Relaxed crystal structures

BaGeS3 (P21/c), relaxed in r2SCAN+rVV10:
{"group": "P2_1/c", "cell": {"a": 7.459, "b": 10.924, "c": 6.702, "beta": 105.81}, "sites": [["Ba", "4e", 0.1848, 0.5827, 0.8263], ["Ge", "4e", 0.3011, 0.306, 0.4598], ["S", "4e", 0.2358, 0.4957, 0.3893], ["S", "4e", 0.0586, 0.1865, 0.3856], ["S", "4e", 0.4964, 0.279, 0.7887]]}

BaSiS3 (P212121), relaxed in r2SCAN+rVV10:
{"group": "P2_12_12_1", "cell": {"a": 5.204, "b": 8.498, "c": 11.514}, "sites": [["Ba", "4a", 0.2312, 0.1963, 0.1883], ["Si", "4a", 0.0295, 0.6046, 0.99], ["S", "4a", 0.1779, 0.9446, 0.4102], ["S", "4a", 0.2236, 0.2641, 0.6056], ["S", "4a", 0.2243, 0.5048, 0.8506]]}

SrSiS3 (P212121), relaxed in r2SCAN+rVV10:
{"group": "P2_12_12_1", "cell": {"a": 4.975, "b": 8.385, "c": 11.31}, "sites": [["Sr", "4a", 0.22, 0.1932, 0.1919], ["Si", "4a", 0.026, 0.5977, 0.9856], ["S", "4a", 0.1823, 0.928, 0.4168], ["S", "4a", 0.2284, 0.2689, 0.6065], ["S", "4a", 0.2171, 0.5062, 0.8369]]}

BaCS3 (Pnma), relaxed in r2SCAN+rVV10:
{"group": "Pnma", "cell": {"a": 7.309, "b": 6.388, "c": 10.484}, "sites": [["Ba", "4c", 0.7522, 0.25, 0.4223], ["C", "4c", 0.8856, 0.25, 0.7613], ["S", "4c", 0.8622, 0.25, 0.9243], ["S", "8d", 0.8864, 0.4824, 0.6797]]}

CaSiS3 (P212121), relaxed in r2SCAN+rVV10:
{"group": "P2_12_12_1", "cell": {"a": 4.461, "b": 8.416, "c": 11.574}, "sites": [["Ca", "4a", 0.1995, 0.2384, 0.1706], ["Si", "4a", -0.0469, 0.5922, 0.9729], ["S", "4a", 0.2615, 0.9056, 0.4416], ["S", "4a", 0.304, 0.2825, 0.6057], ["S", "4a", 0.1663, 0.4977, 0.8269]]}

SrSiS3 (P21/c), relaxed in r2SCAN+rVV10:
{"group": "P2_1/n", "cell": {"a": 5.858, "b": 8.288, "c": 11.246, "beta": 80.03}, "sites": [["Sr", "4e", 0.0436, 0.3302, 0.811], ["Si", "4e", 0.0168, 0.1077, 0.0976], ["S", "4e", 0.2612, 0.0615, 0.9342], ["S", "4e", 0.8695, 0.3332, 0.0891], ["S", "4e", 0.1051, 0.0332, 0.2583]]}

BaSiS3 (P212121), relaxed in r2SCAN+rVV10:
{"group": "P2_12_12_1", "cell": {"a": 5.113, "b": 7.006, "c": 13.892}, "sites": [["Ba", "4a", 0.2842, 0.1666, 0.1607], ["Si", "4a", 0.0096, 0.6374, 0.0696], ["S", "4a", 0.196, 0.8842, 0.4336], ["S", "4a", 0.2376, 0.3866, 0.4438], ["S", "4a", 0.2901, 0.3122, 0.698]]}
